Relaxed surfaces of Y9In3O2 (P-3m1)

Miller indices refer to the conventional cell with roughly a = 6.8 Å, c = 8.4 Å. A slab's termination, or an adsorbate's site, needn't be the most stable one. Unless it was free, the lattice is the bulk crystal's, which may come from another functional.

A (10-11) slab (6 In, 4 O and 18 Y atoms, net moment 2.7 μB), relaxed in RPBE with the first 14 atoms held:
28
Lattice="6.8938 0 0 3.4469 10.3726 0 0 0 22.6952" pbc="T T F"
Y 1.706 1.778 10.116
Y 5.187 1.778 10.116
Y 5.17 5.218 10.115
Y 8.617 5.218 10.115
O 3.447 6.879 10.068
Y 5.153 8.658 10.115
Y 8.634 8.658 10.115
O 6.894 3.557 10.163
Y 3.447 6.957 12.532
Y 3.447 0.043 12.581
In 6.894 0.05 12.562
In 3.447 3.5 12.557
Y 6.894 3.5 12.557
In 6.894 6.95 12.551
Y 3.447 0.026 7.561
Y 6.894 3.486 7.726
Y 3.447 6.95 7.697
In 6.894 0.041 7.905
In 3.447 3.478 7.923
In 6.894 6.944 7.913
Y 1.728 1.779 15.005
Y 5.166 1.779 15.005
O 6.894 3.45 15.013
Y 5.201 5.175 14.999
Y 8.587 5.175 14.999
Y 5.204 8.774 15.013
Y 8.583 8.774 15.013
O 3.447 0.128 15.106

A (10-11) slab (6 In, 4 O and 18 Y atoms, net moment 2.7 μB), relaxed in RPBE with the first 14 atoms held:
28
Lattice="6.8938 0 0 3.4469 10.3726 0 0 0 22.6952" pbc="T T F"
Y 3.447 0.026 6.311
Y 3.447 6.95 6.447
Y 6.894 3.486 6.476
In 6.894 0.041 6.655
In 3.447 3.478 6.673
In 6.894 6.944 6.663
O 3.447 6.879 8.818
Y 1.706 1.778 8.866
Y 5.187 1.778 8.866
O 6.894 3.557 8.913
Y 5.17 5.218 8.865
Y 8.617 5.218 8.865
Y 5.153 8.658 8.865
Y 8.634 8.658 8.865
Y 6.894 3.501 11.317
Y 3.447 6.965 11.349
Y 3.447 0.014 11.373
In 6.894 0.05 11.441
In 3.447 3.502 11.432
In 6.894 6.939 11.45
Y 1.726 1.776 13.802
Y 5.168 1.776 13.802
O 6.894 3.448 13.808
Y 5.202 5.162 13.81
Y 8.585 5.162 13.81
Y 5.205 8.771 13.838
Y 8.582 8.771 13.838
O 3.447 0.125 13.908

A (10-11) slab (6 In, 4 O and 18 Y atoms, net moment 2.9 μB), relaxed in RPBE with the first 14 atoms held:
28
Lattice="6.8938 0 0 3.4469 10.3726 0 0 0 22.6952" pbc="T T F"
O 3.447 0.128 6.339
Y 1.728 1.779 6.44
Y 5.166 1.779 6.44
O 6.894 3.45 6.432
Y 5.201 5.175 6.447
Y 8.587 5.175 6.447
Y 5.204 8.774 6.432
Y 8.583 8.774 6.432
Y 3.447 0.043 8.864
In 6.894 0.05 8.884
In 3.447 3.5 8.889
Y 6.894 3.5 8.889
Y 3.447 6.957 8.913
In 6.894 6.95 8.894
O 6.894 3.529 11.336
Y 1.715 1.76 11.41
Y 5.179 1.76 11.41
Y 5.169 5.224 11.373
Y 8.618 5.224 11.373
O 3.447 6.919 11.402
Y 5.163 8.685 11.417
Y 8.624 8.685 11.417
In 6.894 0.043 13.622
In 3.447 3.493 13.572
In 6.894 6.941 13.578
Y 6.894 3.495 13.766
Y 3.447 6.949 13.789
Y 3.447 0.037 13.986

A (10-11) slab with N added as an adsorbate (6 In, 1 N, 4 O and 18 Y atoms, net moment 1.4 μB), relaxed in RPBE with the first 14 atoms held:
29
Lattice="6.8938 0 0 3.4469 10.3726 0 0 0 22.6952" pbc="T T F"
O 3.447 0.128 6.339
Y 1.728 1.779 6.44
Y 5.166 1.779 6.44
O 6.894 3.45 6.432
Y 5.201 5.175 6.447
Y 8.587 5.175 6.447
Y 5.204 8.774 6.432
Y 8.583 8.774 6.432
Y 3.447 0.043 8.864
In 6.894 0.05 8.884
In 3.447 3.5 8.889
Y 6.894 3.5 8.889
Y 3.447 6.957 8.913
In 6.894 6.95 8.894
N 3.447 0.037 11.331
Y 1.741 1.75 11.334
Y 5.153 1.75 11.334
O 6.894 3.506 11.333
Y 5.187 8.707 11.346
Y 8.601 8.707 11.346
Y 5.168 5.229 11.358
Y 8.619 5.229 11.358
O 3.447 6.956 11.39
In 6.894 0.053 13.522
In 3.447 3.505 13.532
In 6.894 6.942 13.544
Y 3.447 0.043 13.704
Y 6.894 3.496 13.737
Y 3.447 6.958 13.759

A (0001) slab (6 In, 4 O and 18 Y atoms, net moment 4.5 μB), relaxed in r2SCAN with the first 10 atoms held:
28
Lattice="6.819 0 0 -3.4095 5.9054 0 0 0 30.5537" pbc="T T F"
Y 1.714 0.99 14.548
Y 5.105 0.99 14.548
In 0 3.937 14.544
Y 3.41 3.926 14.548
O 3.41 1.968 16.006
In 0 0 17.325
Y 3.41 0 17.325
Y -1.705 2.953 17.325
Y 1.705 2.953 17.325
O 0 3.937 18.644
O 3.41 1.968 8.059
Y -1.701 2.955 8.849
Y 1.701 2.955 8.849
Y 0 5.901 8.849
In 0 0 9.064
O 0 3.937 10.273
Y 0 1.987 11.727
Y -1.689 4.912 11.727
Y 1.689 4.912 11.727
In 3.41 1.968 11.753
Y 0 1.988 20.119
In 3.41 1.968 20.124
Y -1.687 4.911 20.119
Y 1.687 4.911 20.119
In 0 3.937 22.774
Y 1.731 1 22.978
Y 5.088 1 22.978
Y 3.41 3.906 22.978

A (10-11) slab (9 In, 6 O and 27 Y atoms, net moment 8.1 μB), relaxed in r2SCAN with the first 14 atoms held:
42
Lattice="6.819 0 0 3.4095 10.2318 0 0 0 27.4126" pbc="T T F"
Y 3.41 0.005 12.5
In 6.819 0.008 12.489
In 3.41 3.415 12.486
Y 6.819 3.415 12.486
Y 3.41 6.825 12.473
In 6.819 6.822 12.484
O 3.41 0.065 14.94
Y 1.705 1.711 14.898
Y 5.114 1.711 14.898
O 6.819 3.356 14.855
Y 5.124 5.111 14.897
Y 8.514 5.111 14.897
Y 5.124 8.542 14.898
Y 8.514 8.542 14.898
Y 3.41 0.004 7.416
Y 6.819 3.422 7.639
Y 3.41 6.817 7.622
In 6.819 0.008 7.838
In 3.41 3.408 7.883
In 6.819 6.818 7.869
Y 1.696 1.704 10.017
Y 5.123 1.704 10.017
O 6.819 3.447 10.049
Y 5.117 5.123 10.049
Y 8.522 5.123 10.049
O 3.41 6.797 9.981
Y 5.115 8.536 10.011
Y 8.523 8.536 10.011
Y 3.41 0.008 17.294
Y 6.819 3.423 17.315
Y 3.41 6.817 17.291
In 6.819 0.019 17.358
In 3.41 3.403 17.372
In 6.819 6.821 17.358
Y 1.725 1.667 19.744
Y 5.094 1.667 19.744
Y 5.108 8.529 19.736
Y 8.53 8.529 19.736
O 6.819 10.153 19.678
Y 1.728 5.182 19.753
Y 5.091 5.182 19.753
O 3.41 6.902 19.757

A (02-21) slab (12 In, 8 O and 36 Y atoms, net moment 17.7 μB), relaxed in r2SCAN:
56
Lattice="6.819 0 0 -3.4095 17.7239 0 0 0 26.3871" pbc="T T F"
O 3.41 1.902 8.066
Y 3.41 3.892 8.825
Y 1.695 0.919 8.858
Y 5.124 0.919 8.858
Y 3.41 15.695 8.933
Y 1.693 6.954 8.998
Y 5.126 6.954 8.998
Y 0 9.915 9.047
Y -1.698 12.793 9
Y 1.698 12.793 9
In 0 3.953 9.103
In 0 15.71 9.108
In 3.41 9.887 9.176
O 0 0.023 10.335
O 0 11.789 10.499
Y 0 1.959 11.694
Y 1.711 4.911 11.746
Y 5.108 4.911 11.746
In 3.41 1.954 11.752
In 0 7.905 11.783
Y 3.41 7.906 11.824
Y 0 13.787 11.841
In 3.41 13.784 11.78
Y -1.716 16.745 11.753
Y 1.716 16.745 11.753
Y -1.702 10.862 11.864
Y 1.702 10.862 11.864
O 0 3.846 13.157
O 3.41 9.935 13.23
Y 1.708 2.919 14.523
Y 5.111 2.919 14.523
Y 0 17.718 14.546
Y 0 5.875 14.563
In 3.41 5.876 14.604
Y -1.699 8.87 14.641
Y 1.699 8.87 14.641
In 0 11.827 14.635
Y -1.716 14.76 14.634
Y 1.716 14.76 14.634
In -3.41 17.721 14.607
Y 3.41 11.822 14.693
O 3.41 1.992 15.888
O 3.41 13.758 16.052
In 0 3.894 17.211
Y 3.41 3.866 17.34
In 3.41 9.828 17.284
In 0 15.795 17.279
Y 1.712 0.988 17.387
Y 5.107 0.988 17.387
Y 1.717 6.827 17.389
Y 5.102 6.827 17.389
Y -1.714 12.862 17.529
Y 1.714 12.862 17.529
Y 3.41 15.81 17.454
Y 0 9.889 17.562
O 0 11.879 18.321

A (01-11) slab (9 In, 6 O and 27 Y atoms, net moment 10.1 μB), relaxed in r2SCAN with the first 14 atoms held:
42
Lattice="6.819 0 0 -3.4095 10.2318 0 0 0 28.9733" pbc="T T F"
Y 0 3.408 12.473
In 3.41 3.408 12.473
Y 1.695 0.57 13.267
Y 5.124 0.57 13.267
O 0 5.622 13.319
Y 0 7.942 14.076
In 3.41 7.951 14.083
Y 1.705 5.113 14.884
Y 5.114 5.113 14.884
In 0 2.274 15.685
Y 3.41 2.283 15.692
O 3.41 4.603 16.449
Y -1.714 9.656 16.501
Y 1.714 9.656 16.501
Y 3.41 0.264 7.534
In 3.41 10.138 7.868
Y -1.677 7.477 8.41
Y 1.677 7.477 8.41
O 3.41 2.138 8.669
Y 3.41 4.413 9.05
In 0 4.6 9.359
Y 1.663 1.714 10.044
Y 5.156 1.714 10.044
In 0 9.09 10.839
Y 3.41 9.083 10.908
O 0 1.186 11.639
Y -1.701 6.209 11.63
Y 1.701 6.209 11.63
In 0 6.818 17.311
Y 3.41 6.838 17.348
Y 1.71 4.022 18.117
Y 5.109 4.022 18.117
O 3.41 9.019 18.226
Y 0 1.161 18.746
In 3.41 1.137 18.855
Y -1.716 8.61 19.875
Y 1.716 8.61 19.875
In 3.41 5.557 20.448
Y 0 5.682 20.708
O 0 7.811 20.853
Y 1.747 2.602 21.282
Y 5.072 2.602 21.282

A (02-21) slab (12 In, 8 O and 36 Y atoms, net moment 14.9 μB), relaxed in r2SCAN:
56
Lattice="6.819 0 0 -3.4095 17.7239 0 0 0 26.4849" pbc="T T F"
O 0 7.926 8.166
Y 3.41 3.816 8.923
Y 1.694 6.901 8.932
Y 5.125 6.901 8.932
Y 1.697 0.929 8.963
Y 5.122 0.929 8.963
Y 0 9.892 9.001
Y -1.702 12.815 9.027
Y 1.702 12.815 9.027
Y 3.41 15.753 8.997
In 0 3.896 9.147
In 3.41 9.876 9.224
In 0 15.724 9.164
O 0 0.034 10.459
O 0 11.776 10.506
Y 0 1.941 11.807
In 3.41 1.951 11.775
Y 1.7 4.914 11.801
Y 5.119 4.914 11.801
In 3.41 13.775 11.81
Y -1.717 16.727 11.822
Y 1.717 16.727 11.822
In 0 7.891 11.883
Y 3.41 7.901 11.861
Y -1.696 10.844 11.871
Y 1.696 10.844 11.871
Y 0 13.771 11.867
O 0 3.839 13.221
O 3.41 9.942 13.264
Y 3.41 0.011 14.617
Y 1.713 2.937 14.614
Y 5.106 2.937 14.614
Y 0 5.88 14.624
In 3.41 5.89 14.602
In 0 0.006 14.675
Y 1.71 8.867 14.684
Y 5.109 8.867 14.684
In 0 11.83 14.71
Y 3.41 11.84 14.678
Y -1.717 14.778 14.663
Y 1.717 14.778 14.663
O 3.41 2.005 15.979
O 3.41 13.747 16.026
In 0 3.905 17.261
In 3.41 9.885 17.338
In 0 15.781 17.321
Y 1.708 0.966 17.458
Y 5.111 0.966 17.458
Y 3.41 3.889 17.484
Y -1.713 12.852 17.522
Y 1.713 12.852 17.522
Y 3.41 15.752 17.488
Y 1.715 6.88 17.553
Y 5.104 6.88 17.553
Y 0 9.965 17.562
O 3.41 5.855 18.319

A (02-21) slab (12 In, 8 O and 36 Y atoms, net moment 14.4 μB), relaxed in r2SCAN with the first 28 atoms held:
56
Lattice="6.819 0 0 -3.4095 17.7239 0 0 0 25.0765" pbc="T T F"
Y 0 1.968 10.442
In 3.41 1.968 10.442
In 0 7.88 10.441
Y 3.41 7.887 10.45
Y -1.705 10.83 10.442
Y 1.705 10.83 10.442
Y 0 13.772 10.434
In 3.41 13.779 10.444
Y -1.714 16.744 10.434
Y 1.714 16.744 10.434
Y 1.695 4.915 10.45
Y 5.124 4.915 10.45
O 3.41 9.914 11.81
O 0 3.867 11.858
In 0 0.002 13.225
Y 3.41 0.009 13.234
Y 1.705 2.951 13.226
Y 5.114 2.951 13.226
Y 0 5.894 13.218
In 3.41 5.901 13.228
Y 1.714 8.866 13.218
Y 5.105 8.866 13.218
In 0 11.813 13.226
Y 3.41 11.813 13.226
Y -1.714 14.761 13.234
Y 1.714 14.761 13.234
O 3.41 2.036 14.594
O 3.41 13.713 14.642
Y 1.692 0.959 7.585
Y 5.127 0.959 7.585
Y 3.41 3.874 7.583
Y 1.672 6.907 7.584
Y 5.147 6.907 7.584
Y 0 9.881 7.582
Y -1.696 12.802 7.609
Y 1.696 12.802 7.609
Y 3.41 15.757 7.611
In 0 3.917 7.787
In 3.41 9.869 7.791
In 0 15.747 7.771
O 0 0.056 9.074
O 0 11.761 9.096
In 0 3.906 15.875
In 3.41 9.838 15.875
In 0 15.789 15.909
Y 1.703 0.969 16.048
Y 5.116 0.969 16.048
Y 3.41 3.87 16.116
Y 1.726 6.84 16.132
Y 5.093 6.84 16.132
Y 0 9.909 16.13
Y -1.72 12.848 16.112
Y 1.72 12.848 16.112
Y 3.41 15.79 16.062
O 3.41 5.839 16.944
O 0 11.879 16.912

A (10-10) slab (12 In, 8 O and 36 Y atoms, net moment 14.9 μB), relaxed in r2SCAN:
56
Lattice="6.819 0 0 0 16.7112 0 0 0 27.1109" pbc="T T F"
Y 1.639 0.002 7.678
Y 5.18 0.002 7.678
Y 3.41 2.716 8.46
Y 3.41 10.734 8.611
In 0 2.664 8.742
O 0 15.396 8.816
In 0 11.268 8.864
O 0 6.773 9.047
Y 1.693 5.581 9.489
Y 5.126 5.581 9.489
Y 1.694 13.864 9.511
Y 5.125 13.864 9.511
Y 0 8.45 10.377
In 3.41 16.699 10.597
In 3.41 8.264 10.679
Y 0 16.646 10.716
Y 1.699 2.763 11.548
Y 5.12 2.763 11.548
Y 1.716 11.15 11.575
Y 5.103 11.15 11.575
O 0 9.659 12.513
O 0 1.324 12.608
In 0 5.54 12.576
Y 3.41 5.554 12.568
In 0 13.93 12.594
Y 3.41 13.982 12.562
Y 1.685 8.322 13.474
Y 5.134 8.322 13.474
Y 1.724 0.034 13.637
Y 5.095 0.034 13.637
Y 0 2.802 14.542
In 3.41 2.816 14.535
O 3.41 7.032 14.503
Y 0 11.084 14.549
In 3.41 11.136 14.517
O 3.41 15.407 14.598
Y 1.693 13.916 15.536
Y 5.126 13.916 15.536
Y 1.711 5.593 15.563
Y 5.108 5.593 15.563
In 0 0.092 16.432
Y 3.41 8.421 16.395
In 0 8.368 16.514
Y 3.41 16.617 16.734
Y 1.716 2.774 17.622
Y 5.103 2.774 17.622
Y 1.715 11.203 17.6
Y 5.104 11.203 17.6
O 3.41 1.582 18.064
In 3.41 13.799 18.247
O 3.41 9.671 18.295
In 3.41 5.691 18.369
Y 0 14.333 18.5
Y 0 5.64 18.651
Y 1.771 8.353 19.432
Y 5.048 8.353 19.432

A (11-20) slab (9 In, 6 O and 27 Y atoms, net moment 13.2 μB), relaxed in r2SCAN:
42
Lattice="8.3556 0 0 0 11.8109 0 0 0 25.5476" pbc="T T F"
Y 0.005 2.998 7.725
Y 5.432 4.882 7.665
Y 2.456 6.958 7.815
Y 0.057 11.664 9.037
Y 5.724 8.073 9.151
O 1.17 1.925 9.403
In 5.598 2.09 9.447
In 8.316 5.812 9.44
Y 2.726 3.886 9.469
In 2.857 9.755 9.509
O 7.08 9.889 9.567
Y 2.701 0.916 10.905
Y 0.115 8.831 11.01
Y 5.689 10.929 10.991
Y 8.255 2.822 11.1
Y 5.627 5.014 11.06
Y 2.934 6.911 11.093
Y 5.429 2.031 12.774
In 2.746 3.898 12.774
O 7.021 3.956 12.774
Y 0.081 5.864 12.774
O 1.391 7.835 12.774
In 5.684 7.928 12.774
Y 2.874 9.842 12.774
In 0.036 11.773 12.774
Y 8.255 2.822 14.448
Y 5.627 5.014 14.488
Y 2.934 6.911 14.454
Y 0.115 8.831 14.537
Y 2.701 0.916 14.642
Y 5.689 10.929 14.557
In 2.857 9.755 16.039
O 7.08 9.889 15.981
O 1.17 1.925 16.144
In 5.598 2.09 16.1
Y 2.726 3.886 16.079
In 8.316 5.812 16.107
Y 5.724 8.073 16.396
Y 0.057 11.664 16.511
Y 2.456 6.958 17.733
Y 0.005 2.998 17.823
Y 5.432 4.882 17.883

A (10-12) slab (9 In, 6 O and 27 Y atoms, net moment 11.6 μB), relaxed in r2SCAN with the first 18 atoms held:
42
Lattice="6.819 0 0 0 14.4676 0 0 0 24.9804" pbc="T T F"
Y 1.695 13.677 10.509
Y 5.124 13.677 10.509
O 0 0.85 11.134
Y 0 8.045 11.061
In 3.41 8.039 11.07
Y 1.705 2.415 11.642
Y 5.114 2.415 11.642
O 3.41 3.981 12.151
In 0 11.259 12.214
Y 3.41 11.253 12.224
Y 1.714 5.621 12.775
Y 5.105 5.621 12.775
Y 0 0.005 13.348
In 3.41 0.005 13.348
Y 1.714 8.856 13.92
Y 5.105 8.856 13.92
In 0 3.218 14.481
Y 3.41 3.224 14.471
Y 3.41 13.263 7.542
In 0 12.946 7.926
O 3.41 6.003 8.046
Y 1.664 7.229 8.153
Y 5.155 7.229 8.153
Y 0 1.635 8.785
O 0 8.765 8.865
In 3.41 1.545 9.058
Y 1.699 10.478 9.24
Y 5.12 10.478 9.24
Y 3.41 4.694 9.757
In 0 4.852 10.028
O 3.41 10.474 14.642
Y 1.692 12.06 15.153
Y 5.127 12.06 15.153
O 0 13.657 15.507
In 3.41 6.385 15.574
Y 0 6.591 15.881
Y 1.68 0.806 16.188
Y 5.139 0.806 16.188
In 0 9.741 16.51
Y 3.41 9.463 16.744
Y 1.717 4.018 17.293
Y 5.102 4.018 17.293

A (0001) slab (6 In, 4 O and 18 Y atoms, net moment 6.6 μB), relaxed in r2SCAN:
28
Lattice="6.819 0 0 -3.4095 5.9054 0 0 0 29.2169" pbc="T T F"
Y 1.715 0.99 7.6
Y 5.104 0.99 7.6
Y 3.41 3.925 7.6
In 0 3.937 7.746
O 3.41 1.968 9.094
In 0 0 10.379
Y 3.41 0.004 10.431
Y 1.708 2.951 10.431
Y 5.111 2.951 10.431
O 0 3.937 11.761
Y 0 1.977 13.215
In 3.41 1.968 13.214
Y -1.698 4.917 13.215
Y 1.698 4.917 13.215
Y 1.712 0.988 16.002
Y 5.107 0.988 16.002
In 0 3.937 16.003
Y 3.41 3.929 16.002
O 3.41 1.968 17.456
In 0 0 18.838
Y -1.701 2.955 18.786
Y 1.701 2.955 18.786
Y 0 5.901 18.786
O 0 3.937 20.123
In 3.41 1.968 21.471
Y 0 1.981 21.617
Y -1.694 4.915 21.617
Y 1.694 4.915 21.617

A (01-12) slab (9 In, 6 O and 27 Y atoms, net moment 8.3 μB), relaxed in r2SCAN:
42
Lattice="6.819 0 0 0 14.4676 0 0 0 25.552" pbc="T T F"
Y 5.226 7.23 7.643
Y 1.77 7.442 7.642
Y 1.308 12.088 7.923
Y 3.428 0.058 9.042
Y 3.436 4.588 9.192
Y 3.5 9.836 9.291
O 3.127 12.21 9.272
In 0.021 4.927 9.433
In 0.027 9.586 9.419
O 3.426 2.316 9.611
In 0.037 14.463 9.564
Y 5.114 12.162 10.922
Y 5.163 2.328 11.033
Y 1.701 2.358 11.036
Y 1.759 7.191 11.05
Y 5.117 7.209 11.052
Y 1.789 12.174 11.166
O 0.03 2.443 12.728
In 3.444 9.642 12.713
Y 6.815 9.632 12.675
In 3.444 0 12.839
Y 0.02 4.821 12.776
In 3.439 4.821 12.776
O 0.03 7.199 12.824
Y 6.815 0.01 12.877
Y 1.789 11.936 14.386
Y 5.117 2.433 14.5
Y 1.759 2.451 14.502
Y 1.701 7.284 14.516
Y 5.163 7.314 14.519
Y 5.114 11.948 14.63
O 3.426 7.326 15.941
In 0.037 9.646 15.988
In 0.027 0.056 16.134
In 0.021 4.715 16.119
O 3.127 11.9 16.28
Y 3.5 14.273 16.261
Y 3.436 5.054 16.36
Y 3.428 9.584 16.51
Y 1.308 12.022 17.629
Y 1.77 2.2 17.91
Y 5.226 2.412 17.909

A (20-21) slab (12 In, 8 O and 36 Y atoms, net moment 15.4 μB), relaxed in r2SCAN:
56
Lattice="6.819 0 0 3.4095 17.7239 0 0 0 25.5344" pbc="T T F"
Y 3.41 0.935 7.521
Y 5.035 10.116 7.741
Y 8.603 10.116 7.741
In 6.819 1.247 7.905
O 3.41 8.429 8.163
Y 3.41 15.727 8.531
Y 1.717 6.904 8.633
Y 5.102 6.904 8.633
In 6.819 15.818 8.837
O 6.819 5.349 9.153
Y 1.691 3.623 9.352
Y 5.128 3.623 9.352
Y 6.819 12.685 9.372
In 3.41 12.43 9.548
In 6.819 9.175 10.43
Y 1.679 0.342 10.452
Y 5.14 0.342 10.452
Y 3.41 9.186 10.53
O 3.41 16.335 10.824
In 3.41 5.92 11.356
Y 6.819 5.863 11.428
Y 5.097 14.768 11.363
Y 8.541 14.768 11.363
O 6.819 13.185 11.779
Y 3.41 2.696 12.275
In 6.819 2.659 12.274
Y 5.153 11.501 12.255
Y 8.485 11.501 12.255
Y 1.666 8.198 13.279
Y 5.153 8.198 13.279
Y 3.41 17.003 13.259
In 6.819 17.04 13.26
O 6.819 6.514 13.755
Y 6.819 13.837 14.106
Y 1.722 4.931 14.172
Y 5.097 4.931 14.172
In 3.41 13.779 14.178
O 3.41 3.364 14.711
Y 3.41 10.513 15.004
Y 1.73 1.634 15.083
Y 5.089 1.634 15.083
In 6.819 10.524 15.104
In 3.41 7.269 15.986
Y 6.819 7.015 16.163
Y 5.128 16.076 16.183
Y 8.51 16.076 16.183
O 6.819 14.35 16.382
In 6.819 3.881 16.698
Y 5.102 12.795 16.902
Y 8.536 12.795 16.902
Y 3.41 3.972 17.003
O 3.41 11.271 17.371
In 3.41 0.728 17.629
Y 5.035 9.583 17.794
Y 8.603 9.583 17.794
Y 6.819 1.041 18.013
